Relaxed structures: Fm-3m Au(111) on Immm V3B4(001)

6 cells of Au(111) on 5 of V3B4(001), with [10-1] along [100]; the film is strained by +2.1% and +0.0% in the plane and −1.5% along its normal. The learned potential PET-MAD placed the film on the substrate, for up to three pairs of terminations. DFT then relaxed up to 6 Å on each side of the interface, with the rest of the substrate held and the rest of the film rigid, and the same atoms of each slab alone.

The interface (Au30B40V30), relaxed in r2SCAN+rVV10:
100
Lattice="2.9671 0 0 0 15.1093 0 0 0 38.4" pbc="T T F"
V 0.001 1.509 7.684
V 0.001 4.531 7.684
V 0.001 7.553 7.684
V 0.001 10.575 7.684
V 0.001 13.597 7.684
B 1.486 3.016 8.202
B 1.486 6.038 8.202
B 1.486 9.06 8.202
B 1.486 12.082 8.202
B 1.486 15.104 8.202
B 0 -0.001 9.169
B 0 3.021 9.169
B 0 6.042 9.169
B 0 9.064 9.169
B 0 12.086 9.169
V 1.483 1.51 10.069
V 1.483 4.532 10.069
V 1.483 7.554 10.069
V 1.483 10.576 10.069
V 1.483 13.598 10.069
B 2.966 -0.001 10.9
B 2.966 3.02 10.9
B 2.966 6.042 10.9
B 2.966 9.064 10.9
B 2.966 12.086 10.9
B 1.484 0 11.832
B 1.484 3.022 11.832
B 1.484 6.044 11.832
B 1.484 9.066 11.832
B 1.484 12.087 11.832
V 0 1.511 12.502
V 0 4.533 12.502
V 0 7.555 12.502
V 0 10.576 12.502
V 0 13.598 12.502
V 1.484 0 14.142
V 1.484 3.022 14.142
V 1.484 6.044 14.142
V 1.484 9.066 14.142
V 1.484 12.087 14.142
B 0 1.513 14.811
B 0 4.533 14.803
B 0 7.552 14.809
B 0 10.578 14.812
B 0 13.598 14.814
B 1.484 1.515 15.748
B 1.484 4.535 15.733
B 1.484 7.549 15.746
B 1.484 10.578 15.746
B 1.484 13.597 15.75
V 0 0.004 16.601
V 0 3.026 16.599
V 0 6.042 16.599
V 0 9.06 16.595
V 0 12.088 16.612
B 1.484 1.526 17.498
B 1.484 4.538 17.459
B 1.484 7.538 17.495
B 1.484 10.572 17.49
B 1.484 13.6 17.499
B 0.001 4.539 18.348
B 0 1.527 18.383
B 0.001 7.542 18.381
B 0.001 10.568 18.375
B 0.001 13.6 18.386
V 1.484 0.016 19.038
V 1.484 9.049 19.027
V 1.484 3.084 19.051
V 1.484 5.995 19.072
V 1.484 12.078 19.093
Au 0.001 1.69 20.961
Au 0.001 4.541 21.018
Au 0.001 7.391 21.004
Au 0.002 12.137 21.393
Au 1.486 9.79 21.487
Au 1.486 14.466 21.543
Au 1.487 2.97 23.263
Au 1.487 7.807 23.587
Au 0.003 0.502 23.723
Au 0.004 5.37 23.666
Au 0.003 10.363 23.806
Au 1.487 12.891 23.799
Au 1.487 1.129 26.017
Au 0.003 3.647 26.017
Au 1.487 6.165 26.017
Au 0.003 8.684 26.017
Au 1.487 11.202 26.017
Au 0.003 13.72 26.017
Au 0.005 1.959 28.35
Au 1.488 4.478 28.35
Au 0.005 6.996 28.35
Au 1.488 9.514 28.35
Au 0.005 12.032 28.35
Au 1.488 14.55 28.35
Au 0.007 0.279 30.736
Au 1.49 2.797 30.736
Au 0.007 5.315 30.736
Au 1.49 7.833 30.736
Au 0.007 10.351 30.736
Au 1.49 12.87 30.736

The strained slab of Fm-3m Au(111) alone (Au30), relaxed in r2SCAN+rVV10:
30
Lattice="2.9671 0 0 0 15.1093 0 0 0 23.04" pbc="T T F"
Au 0.012 2.034 6.858
Au 1.496 4.553 6.859
Au 0.012 7.072 6.858
Au 1.496 9.59 6.858
Au 0.012 12.108 6.857
Au 1.496 14.626 6.857
Au 0.011 0.343 9.206
Au 1.496 2.861 9.206
Au 0.011 5.38 9.206
Au 1.495 7.899 9.206
Au 0.012 10.417 9.206
Au 1.495 12.934 9.206
Au 1.496 1.167 11.524
Au 0.012 3.685 11.524
Au 1.496 6.203 11.524
Au 0.012 8.721 11.524
Au 1.496 11.239 11.524
Au 0.012 13.758 11.524
Au 0.014 1.997 13.857
Au 1.497 4.515 13.857
Au 0.014 7.033 13.857
Au 1.497 9.552 13.857
Au 0.014 12.07 13.857
Au 1.497 14.588 13.857
Au 0.016 0.316 16.244
Au 1.499 2.834 16.244
Au 0.016 5.353 16.244
Au 1.499 7.871 16.244
Au 0.016 10.389 16.244
Au 1.499 12.907 16.244
